Relaxed structures from a DFT study of the reaction AsH3(g) → AsH2* + H* (dissociative adsorption) at the two atoms of one dimer (bare Si and bare Si) on clean Si(001)-2×1, with one Ga atom in the nearest like top site that isn't bonded to the site

They can include metastable forms and reference structures, such as a clean host or a free molecule. Learned potentials proposed many of the starting structures, and made any amorphous part.

A slab (GaH32Si111, net moment 1 μB), relaxed in r2SCAN+rVV10 with the first 64 atoms held:
144
Lattice="15.3748 0 0 0 15.3748 0 0 0 22.5" pbc="T T F"
H 1.922 0.789 6
H 5.766 0.789 6
H 9.609 0.789 6
H 13.453 0.789 6
H 1.922 3.055 6
H 5.766 3.055 6
H 9.609 3.055 6
H 13.453 3.055 6
H 1.922 4.633 6
H 5.766 4.633 6
H 9.609 4.633 6
H 13.453 4.633 6
H 1.922 6.899 6
H 5.766 6.899 6
H 9.609 6.899 6
H 13.453 6.899 6
H 1.922 8.476 6
H 5.766 8.476 6
H 9.609 8.476 6
H 13.453 8.476 6
H 1.922 10.742 6
H 5.766 10.742 6
H 9.609 10.742 6
H 13.453 10.742 6
H 1.922 12.32 6
H 5.766 12.32 6
H 9.609 12.32 6
H 13.453 12.32 6
H 1.922 14.586 6
H 5.766 14.586 6
H 9.609 14.586 6
H 13.453 14.586 6
Si 1.922 1.922 6.968
Si 5.766 1.922 6.968
Si 9.609 1.922 6.968
Si 13.453 1.922 6.968
Si 1.922 5.766 6.968
Si 5.766 5.766 6.968
Si 9.609 5.766 6.968
Si 13.453 5.766 6.968
Si 1.922 9.609 6.968
Si 5.766 9.609 6.968
Si 9.609 9.609 6.968
Si 13.453 9.609 6.968
Si 1.922 13.453 6.968
Si 5.766 13.453 6.968
Si 9.609 13.453 6.968
Si 13.453 13.453 6.968
Si 0 1.922 8.327
Si 3.844 1.922 8.327
Si 7.687 1.922 8.327
Si 11.531 1.922 8.327
Si 0 5.766 8.327
Si 3.844 5.766 8.327
Si 7.687 5.766 8.327
Si 11.531 5.766 8.327
Si 0 9.609 8.327
Si 3.844 9.609 8.327
Si 7.687 9.609 8.327
Si 11.531 9.609 8.327
Si 0 13.453 8.327
Si 3.844 13.453 8.327
Si 7.687 13.453 8.327
Si 11.531 13.453 8.327
Si 3.861 -0.001 9.686
Si 7.629 0.001 9.688
Si 15.311 -0.001 9.679
Si 3.912 3.841 9.681
Si 7.683 3.848 9.701
Si 11.584 3.847 9.695
Si 15.361 3.842 9.681
Si 3.857 7.689 9.679
Si 7.632 7.685 9.686
Si 11.546 7.686 9.686
Si 15.312 7.688 9.677
Si 3.899 11.534 9.674
Si 7.665 11.53 9.68
Si 11.594 11.53 9.678
Si 15.359 11.533 9.679
Si 11.544 15.373 9.688
Si 1.889 0.001 10.939
Si 1.956 3.84 10.936
Si 1.89 7.687 10.937
Si 1.95 11.534 10.937
Si 9.634 11.54 10.931
Si 9.582 0.014 10.957
Si 9.643 3.847 10.994
Si 9.585 7.666 10.958
Si 5.736 0.005 11.142
Si 5.795 3.831 11.144
Si 13.486 3.833 11.133
Si 5.734 7.686 11.128
Si 13.429 7.685 11.133
Si 5.781 11.547 11.125
Si 13.485 11.538 11.13
Si 13.427 15.372 11.134
Si 9.624 9.606 12.248
Si 1.92 1.921 12.268
Si 9.587 1.913 12.317
Si 1.92 5.764 12.26
Si 1.918 9.61 12.259
Si 9.61 13.449 12.268
Si 1.919 13.454 12.266
Si 9.601 5.79 12.352
Si 13.448 1.91 12.544
Si 5.739 5.767 12.529
Si 13.472 5.758 12.53
Si 5.723 9.622 12.514
Si 13.472 9.616 12.527
Si 5.76 13.455 12.548
Si 13.452 13.453 12.544
Si 5.78 1.912 12.566
Si 7.753 9.627 13.737
Si 0.099 1.812 13.797
Si 7.783 1.804 13.842
Si 3.741 2.027 13.797
Si 11.446 2.039 13.829
Si 11.501 5.574 13.846
Si 3.728 5.653 13.796
Si 7.72 5.768 13.818
Si 0.111 5.865 13.793
Si 0.109 9.503 13.797
Si 3.723 9.724 13.802
Si 11.449 9.731 13.768
Si 3.733 13.351 13.801
Si 11.425 13.352 13.796
Si 0.101 13.56 13.801
Si 7.785 13.57 13.805
Si 2.841 0.005 14.531
Si 10.537 0.013 14.528
Si 0.989 3.836 14.534
Si 10.735 7.647 14.509
Si 2.849 7.685 14.526
Si 0.989 11.534 14.534
Si 8.71 11.583 14.526
Ga 8.715 3.8 14.762
Si 8.443 7.709 14.851
Si 0.619 0 15.259
Si 3.214 3.839 15.258
Si 0.626 7.683 15.25
Si 3.213 11.538 15.264
Si 10.931 11.528 15.261
Si 8.32 15.356 15.258
Si 11.085 3.811 15.367

A slab (AsGaH35Si111, net moment 1 μB), relaxed in r2SCAN+rVV10 with the first 64 atoms held:
148
Lattice="15.3748 0 0 0 15.3748 0 0 0 25" pbc="T T F"
H 1.922 0.789 6
H 5.766 0.789 6
H 9.609 0.789 6
H 13.453 0.789 6
H 1.922 3.055 6
H 5.766 3.055 6
H 9.609 3.055 6
H 13.453 3.055 6
H 1.922 4.633 6
H 5.766 4.633 6
H 9.609 4.633 6
H 13.453 4.633 6
H 1.922 6.899 6
H 5.766 6.899 6
H 9.609 6.899 6
H 13.453 6.899 6
H 1.922 8.476 6
H 5.766 8.476 6
H 9.609 8.476 6
H 13.453 8.476 6
H 1.922 10.742 6
H 5.766 10.742 6
H 9.609 10.742 6
H 13.453 10.742 6
H 1.922 12.32 6
H 5.766 12.32 6
H 9.609 12.32 6
H 13.453 12.32 6
H 1.922 14.586 6
H 5.766 14.586 6
H 9.609 14.586 6
H 13.453 14.586 6
Si 1.922 1.922 6.968
Si 5.766 1.922 6.968
Si 9.609 1.922 6.968
Si 13.453 1.922 6.968
Si 1.922 5.766 6.968
Si 5.766 5.766 6.968
Si 9.609 5.766 6.968
Si 13.453 5.766 6.968
Si 1.922 9.609 6.968
Si 5.766 9.609 6.968
Si 9.609 9.609 6.968
Si 13.453 9.609 6.968
Si 1.922 13.453 6.968
Si 5.766 13.453 6.968
Si 9.609 13.453 6.968
Si 13.453 13.453 6.968
Si 0 1.922 8.327
Si 3.844 1.922 8.327
Si 7.687 1.922 8.327
Si 11.531 1.922 8.327
Si 0 5.766 8.327
Si 3.844 5.766 8.327
Si 7.687 5.766 8.327
Si 11.531 5.766 8.327
Si 0 9.609 8.327
Si 3.844 9.609 8.327
Si 7.687 9.609 8.327
Si 11.531 9.609 8.327
Si 0 13.453 8.327
Si 3.844 13.453 8.327
Si 7.687 13.453 8.327
Si 11.531 13.453 8.327
Si 7.676 0 9.688
Si 11.582 0.002 9.69
Si 3.866 3.844 9.688
Si 7.646 3.844 9.693
Si 11.551 3.844 9.692
Si 15.311 3.845 9.683
Si 3.898 7.692 9.669
Si 7.675 7.687 9.685
Si 11.584 7.683 9.688
Si 15.353 7.69 9.68
Si 3.862 11.531 9.686
Si 7.628 11.531 9.682
Si 11.552 11.534 9.682
Si 15.311 11.53 9.682
Si 3.899 15.369 9.671
Si 15.355 15.372 9.681
Si 1.893 3.844 10.94
Si 1.949 7.689 10.931
Si 1.891 11.529 10.942
Si 9.586 11.537 10.937
Si 1.95 15.372 10.934
Si 9.633 0.018 10.973
Si 9.597 3.852 10.976
Si 9.632 7.675 10.964
Si 5.752 3.841 11.139
Si 13.431 3.848 11.148
Si 5.78 7.702 11.112
Si 13.48 7.691 11.135
Si 5.74 11.53 11.14
Si 13.427 11.528 11.141
Si 5.782 15.354 11.116
Si 13.481 15.37 11.135
Si 1.921 1.918 12.262
Si 9.641 1.941 12.319
Si 1.919 5.772 12.261
Si 9.637 5.759 12.321
Si 1.923 9.604 12.266
Si 9.621 9.62 12.254
Si 1.923 13.453 12.266
Si 9.609 13.452 12.279
Si 5.739 1.89 12.511
Si 13.459 1.911 12.54
Si 5.742 5.791 12.511
Si 13.445 5.783 12.548
Si 5.775 9.607 12.542
Si 13.443 9.607 12.548
Si 13.453 13.449 12.546
Si 5.769 13.449 12.551
Si 3.736 1.802 13.792
Si 7.73 1.857 13.786
Si 11.462 1.86 13.822
Si 0.107 2.023 13.792
Si 0.103 5.665 13.793
Si 7.741 5.821 13.771
Si 3.737 5.881 13.787
Si 11.446 5.858 13.836
Si 3.746 9.502 13.794
Si 11.421 9.483 13.811
Si 0.103 9.709 13.799
Si 7.826 9.717 13.753
Si 0.105 13.347 13.8
Si 7.787 13.303 13.824
Si 11.431 13.541 13.809
Si 3.74 13.561 13.8
Si 0.992 -0.001 14.535
Si 2.866 3.842 14.515
Si 0.988 7.686 14.548
Si 2.856 11.53 14.527
Si 10.541 11.512 14.53
Si 8.739 15.29 14.517
Ga 8.647 3.838 14.714
Si 8.617 7.75 14.757
Si 11.026 3.852 14.981
Si 10.947 0.001 15.24
Si 0.645 3.844 15.236
Si 0.635 11.527 15.248
Si 3.229 7.69 15.262
Si 10.962 7.688 15.322
Si 8.313 11.494 15.255
Si 3.218 15.372 15.263
H 5.882 7.815 16.692
As 7.384 7.799 16.848
H 7.564 6.651 17.798
H 7.604 8.962 17.767

A slab (AsGaH35Si111, net moment 1 μB), relaxed in r2SCAN+rVV10 with the first 64 atoms held:
148
Lattice="15.3748 0 0 0 15.3748 0 0 0 25" pbc="T T F"
H 1.922 0.789 6
H 5.766 0.789 6
H 9.609 0.789 6
H 13.453 0.789 6
H 1.922 3.055 6
H 5.766 3.055 6
H 9.609 3.055 6
H 13.453 3.055 6
H 1.922 4.633 6
H 5.766 4.633 6
H 9.609 4.633 6
H 13.453 4.633 6
H 1.922 6.899 6
H 5.766 6.899 6
H 9.609 6.899 6
H 13.453 6.899 6
H 1.922 8.476 6
H 5.766 8.476 6
H 9.609 8.476 6
H 13.453 8.476 6
H 1.922 10.742 6
H 5.766 10.742 6
H 9.609 10.742 6
H 13.453 10.742 6
H 1.922 12.32 6
H 5.766 12.32 6
H 9.609 12.32 6
H 13.453 12.32 6
H 1.922 14.586 6
H 5.766 14.586 6
H 9.609 14.586 6
H 13.453 14.586 6
Si 1.922 1.922 6.968
Si 5.766 1.922 6.968
Si 9.609 1.922 6.968
Si 13.453 1.922 6.968
Si 1.922 5.766 6.968
Si 5.766 5.766 6.968
Si 9.609 5.766 6.968
Si 13.453 5.766 6.968
Si 1.922 9.609 6.968
Si 5.766 9.609 6.968
Si 9.609 9.609 6.968
Si 13.453 9.609 6.968
Si 1.922 13.453 6.968
Si 5.766 13.453 6.968
Si 9.609 13.453 6.968
Si 13.453 13.453 6.968
Si 0 1.922 8.327
Si 3.844 1.922 8.327
Si 7.687 1.922 8.327
Si 11.531 1.922 8.327
Si 0 5.766 8.327
Si 3.844 5.766 8.327
Si 7.687 5.766 8.327
Si 11.531 5.766 8.327
Si 0 9.609 8.327
Si 3.844 9.609 8.327
Si 7.687 9.609 8.327
Si 11.531 9.609 8.327
Si 0 13.453 8.327
Si 3.844 13.453 8.327
Si 7.687 13.453 8.327
Si 11.531 13.453 8.327
Si 7.675 -0.001 9.688
Si 11.581 -0.001 9.686
Si 3.871 3.844 9.686
Si 7.638 3.844 9.688
Si 11.554 3.844 9.688
Si 15.327 3.844 9.686
Si 3.897 7.693 9.676
Si 7.675 7.689 9.688
Si 11.58 7.688 9.686
Si 15.355 7.691 9.679
Si 3.858 11.531 9.688
Si 7.622 11.531 9.68
Si 11.546 11.531 9.686
Si 15.311 11.531 9.681
Si 3.897 15.369 9.675
Si 15.354 15.371 9.679
Si 1.943 7.691 10.938
Si 1.887 11.531 10.944
Si 9.574 11.531 10.94
Si 1.943 15.371 10.938
Si 9.635 0.013 10.968
Si 1.908 3.844 10.952
Si 9.593 3.843 10.957
Si 9.635 7.675 10.968
Si 5.75 3.843 11.144
Si 13.441 3.843 11.139
Si 5.783 7.705 11.121
Si 13.477 7.696 11.127
Si 5.738 11.531 11.141
Si 13.427 11.531 11.141
Si 5.783 15.357 11.121
Si 13.477 15.366 11.127
Si 1.956 1.916 12.265
Si 9.64 1.937 12.299
Si 1.956 5.771 12.265
Si 9.639 5.75 12.299
Si 1.925 9.609 12.271
Si 9.61 9.614 12.276
Si 9.61 13.449 12.275
Si 1.924 13.453 12.269
Si 5.749 1.891 12.52
Si 13.438 1.906 12.528
Si 5.749 5.795 12.521
Si 13.438 5.781 12.529
Si 13.457 9.609 12.547
Si 13.457 13.452 12.547
Si 5.773 9.614 12.552
Si 5.772 13.447 12.552
Si 3.739 1.811 13.791
Si 0.098 1.933 13.757
Si 7.759 1.902 13.766
Si 11.443 1.865 13.816
Si 0.098 5.754 13.756
Si 7.759 5.784 13.766
Si 11.443 5.823 13.816
Si 3.739 5.877 13.791
Si 3.744 9.513 13.804
Si 11.435 9.511 13.805
Si 0.106 9.726 13.809
Si 7.794 9.748 13.821
Si 0.107 13.336 13.808
Si 7.795 13.313 13.821
Si 3.743 13.551 13.804
Si 11.435 13.551 13.805
Si 1.041 7.731 14.545
Si 8.722 7.748 14.507
Si 2.842 11.532 14.533
Si 10.554 11.531 14.547
Si 1.042 15.331 14.545
Si 8.724 15.313 14.507
Si 3.163 3.844 14.81
Si 0.85 3.843 14.877
Ga 8.568 3.843 14.927
Si 10.985 3.843 14.991
Si 10.933 0.006 15.233
Si 10.932 7.681 15.231
Si 3.26 7.694 15.261
Si 0.62 11.531 15.271
Si 8.329 11.53 15.293
Si 3.26 15.369 15.261
H 5.77 3.842 16.918
As 7.263 3.835 17.115
H 7.355 2.688 18.081
H 7.362 4.965 18.102

A slab (AsGaH35Si111, net moment 1 μB), relaxed in r2SCAN+rVV10 with the first 64 atoms held:
148
Lattice="15.3748 0 0 0 15.3748 0 0 0 25" pbc="T T F"
H 1.922 0.789 6
H 5.766 0.789 6
H 9.609 0.789 6
H 13.453 0.789 6
H 1.922 3.055 6
H 5.766 3.055 6
H 9.609 3.055 6
H 13.453 3.055 6
H 1.922 4.633 6
H 5.766 4.633 6
H 9.609 4.633 6
H 13.453 4.633 6
H 1.922 6.899 6
H 5.766 6.899 6
H 9.609 6.899 6
H 13.453 6.899 6
H 1.922 8.476 6
H 5.766 8.476 6
H 9.609 8.476 6
H 13.453 8.476 6
H 1.922 10.742 6
H 5.766 10.742 6
H 9.609 10.742 6
H 13.453 10.742 6
H 1.922 12.32 6
H 5.766 12.32 6
H 9.609 12.32 6
H 13.453 12.32 6
H 1.922 14.586 6
H 5.766 14.586 6
H 9.609 14.586 6
H 13.453 14.586 6
Si 1.922 1.922 6.968
Si 5.766 1.922 6.968
Si 9.609 1.922 6.968
Si 13.453 1.922 6.968
Si 1.922 5.766 6.968
Si 5.766 5.766 6.968
Si 9.609 5.766 6.968
Si 13.453 5.766 6.968
Si 1.922 9.609 6.968
Si 5.766 9.609 6.968
Si 9.609 9.609 6.968
Si 13.453 9.609 6.968
Si 1.922 13.453 6.968
Si 5.766 13.453 6.968
Si 9.609 13.453 6.968
Si 13.453 13.453 6.968
Si 0 1.922 8.327
Si 3.844 1.922 8.327
Si 7.687 1.922 8.327
Si 11.531 1.922 8.327
Si 0 5.766 8.327
Si 3.844 5.766 8.327
Si 7.687 5.766 8.327
Si 11.531 5.766 8.327
Si 0 9.609 8.327
Si 3.844 9.609 8.327
Si 7.687 9.609 8.327
Si 11.531 9.609 8.327
Si 0 13.453 8.327
Si 3.844 13.453 8.327
Si 7.687 13.453 8.327
Si 11.531 13.453 8.327
Si 7.673 0 9.69
Si 11.584 0.002 9.689
Si 3.87 3.841 9.684
Si 7.644 3.845 9.693
Si 11.552 3.843 9.687
Si 15.32 3.843 9.678
Si 3.901 7.692 9.672
Si 7.67 7.685 9.692
Si 11.568 7.684 9.695
Si 15.355 7.69 9.681
Si 3.863 11.532 9.685
Si 7.624 11.532 9.681
Si 11.552 11.535 9.679
Si 15.32 11.532 9.678
Si 3.895 15.369 9.673
Si 15.356 15.372 9.681
Si 1.902 3.84 10.936
Si 1.951 7.691 10.932
Si 1.897 11.53 10.942
Si 9.584 11.538 10.931
Si 1.946 15.372 10.94
Si 9.635 0.017 10.971
Si 9.599 3.851 10.97
Si 9.62 7.672 10.989
Si 5.749 3.843 11.142
Si 13.438 3.837 11.132
Si 5.779 7.703 11.128
Si 13.472 7.692 11.128
Si 5.737 11.529 11.144
Si 13.434 11.54 11.127
Si 5.777 15.355 11.118
Si 13.481 15.371 11.134
Si 1.927 5.765 12.247
Si 1.917 1.919 12.265
Si 9.635 1.942 12.31
Si 9.595 5.749 12.341
Si 1.925 9.609 12.263
Si 9.573 9.626 12.266
Si 9.605 13.45 12.279
Si 1.919 13.452 12.268
Si 5.729 1.891 12.512
Si 13.462 1.911 12.539
Si 5.725 5.785 12.525
Si 13.479 5.772 12.524
Si 13.476 9.62 12.526
Si 13.456 13.45 12.546
Si 5.759 9.614 12.558
Si 5.761 13.45 12.553
Si 3.727 1.809 13.799
Si 7.726 1.85 13.775
Si 11.459 1.854 13.811
Si 0.103 2.028 13.798
Si 0.131 5.668 13.758
Si 11.481 5.736 13.799
Si 7.707 5.801 13.811
Si 3.719 5.894 13.799
Si 3.73 9.49 13.809
Si 11.441 9.609 13.752
Si 0.122 9.706 13.781
Si 7.793 9.742 13.801
Si 0.104 13.344 13.805
Si 7.782 13.312 13.824
Si 3.732 13.554 13.805
Si 11.435 13.563 13.811
Si 0.987 0 14.538
Si 2.857 3.852 14.518
Si 2.847 11.52 14.531
Si 8.739 15.294 14.509
Si 0.932 7.684 14.645
Si 10.492 11.578 14.552
Ga 8.619 3.823 14.74
Si 8.466 7.749 14.784
Si 10.763 7.687 14.884
Si 11.007 3.805 15.02
Si 10.949 0.012 15.246
Si 0.63 3.861 15.23
Si 0.622 11.518 15.247
Si 3.232 7.688 15.305
Si 8.274 11.524 15.294
Si 3.21 15.371 15.261
H 13.593 7.01 16.164
H 0.36 7.524 16.479
H 14.146 9.023 16.797
As 14.397 7.613 17.303

A slab (GaH32Si111, net moment 1 μB), relaxed in r2SCAN+rVV10 with the first 64 atoms held:
144
Lattice="15.3748 0 0 0 15.3748 0 0 0 25" pbc="T T F"
H 1.922 0.789 6
H 5.766 0.789 6
H 9.609 0.789 6
H 13.453 0.789 6
H 1.922 3.055 6
H 5.766 3.055 6
H 9.609 3.055 6
H 13.453 3.055 6
H 1.922 4.633 6
H 5.766 4.633 6
H 9.609 4.633 6
H 13.453 4.633 6
H 1.922 6.899 6
H 5.766 6.899 6
H 9.609 6.899 6
H 13.453 6.899 6
H 1.922 8.476 6
H 5.766 8.476 6
H 9.609 8.476 6
H 13.453 8.476 6
H 1.922 10.742 6
H 5.766 10.742 6
H 9.609 10.742 6
H 13.453 10.742 6
H 1.922 12.32 6
H 5.766 12.32 6
H 9.609 12.32 6
H 13.453 12.32 6
H 1.922 14.586 6
H 5.766 14.586 6
H 9.609 14.586 6
H 13.453 14.586 6
Si 1.922 1.922 6.968
Si 5.766 1.922 6.968
Si 9.609 1.922 6.968
Si 13.453 1.922 6.968
Si 1.922 5.766 6.968
Si 5.766 5.766 6.968
Si 9.609 5.766 6.968
Si 13.453 5.766 6.968
Si 1.922 9.609 6.968
Si 5.766 9.609 6.968
Si 9.609 9.609 6.968
Si 13.453 9.609 6.968
Si 1.922 13.453 6.968
Si 5.766 13.453 6.968
Si 9.609 13.453 6.968
Si 13.453 13.453 6.968
Si 0 1.922 8.327
Si 3.844 1.922 8.327
Si 7.687 1.922 8.327
Si 11.531 1.922 8.327
Si 0 5.766 8.327
Si 3.844 5.766 8.327
Si 7.687 5.766 8.327
Si 11.531 5.766 8.327
Si 0 9.609 8.327
Si 3.844 9.609 8.327
Si 7.687 9.609 8.327
Si 11.531 9.609 8.327
Si 0 13.453 8.327
Si 3.844 13.453 8.327
Si 7.687 13.453 8.327
Si 11.531 13.453 8.327
Si 7.676 0.001 9.689
Si 11.585 0.002 9.69
Si 3.866 3.844 9.686
Si 7.641 3.844 9.69
Si 11.551 3.844 9.689
Si 15.313 3.844 9.679
Si 3.899 7.693 9.672
Si 7.676 7.687 9.689
Si 11.585 7.685 9.69
Si 15.357 7.69 9.68
Si 3.858 11.531 9.686
Si 7.62 11.531 9.68
Si 11.546 11.531 9.686
Si 15.311 11.531 9.68
Si 3.899 15.369 9.672
Si 15.357 15.372 9.68
Si 1.894 3.843 10.937
Si 1.95 7.69 10.936
Si 1.889 11.53 10.941
Si 9.573 11.531 10.937
Si 1.95 15.371 10.936
Si 9.635 0.014 10.972
Si 9.592 3.844 10.966
Si 9.636 7.674 10.972
Si 5.749 3.843 11.139
Si 13.434 3.844 11.141
Si 5.782 7.705 11.118
Si 13.484 7.693 11.134
Si 5.735 11.531 11.142
Si 13.427 11.531 11.138
Si 5.782 15.357 11.118
Si 13.484 15.369 11.133
Si 1.922 1.919 12.26
Si 9.638 1.939 12.318
Si 9.639 5.749 12.317
Si 1.922 5.768 12.26
Si 1.925 9.608 12.267
Si 9.607 9.616 12.277
Si 9.607 13.447 12.276
Si 1.924 13.453 12.267
Si 5.736 1.895 12.514
Si 13.466 1.909 12.536
Si 5.736 5.792 12.514
Si 13.466 5.778 12.536
Si 13.459 9.613 12.546
Si 13.459 13.449 12.546
Si 5.766 9.611 12.55
Si 5.766 13.451 12.551
Si 3.732 1.805 13.794
Si 7.728 1.87 13.79
Si 11.468 1.857 13.814
Si 0.11 2.025 13.792
Si 0.111 5.661 13.792
Si 7.727 5.816 13.789
Si 11.468 5.831 13.814
Si 3.732 5.884 13.794
Si 3.739 9.502 13.804
Si 11.435 9.52 13.803
Si 0.11 9.716 13.804
Si 7.787 9.749 13.819
Si 0.11 13.345 13.803
Si 7.788 13.313 13.818
Si 11.434 13.544 13.802
Si 3.739 13.561 13.803
Si 0.995 -0.001 14.536
Si 2.863 3.844 14.521
Si 0.995 7.687 14.536
Si 8.735 7.761 14.512
Si 2.859 11.531 14.539
Si 10.533 11.532 14.547
Si 8.736 15.3 14.512
Ga 8.673 3.843 14.717
Si 11.049 3.844 14.987
Si 10.946 0.002 15.232
Si 0.64 3.843 15.243
Si 10.945 7.686 15.23
Si 3.219 -0.001 15.265
Si 3.219 7.689 15.266
Si 0.635 11.53 15.26
Si 8.305 11.531 15.294
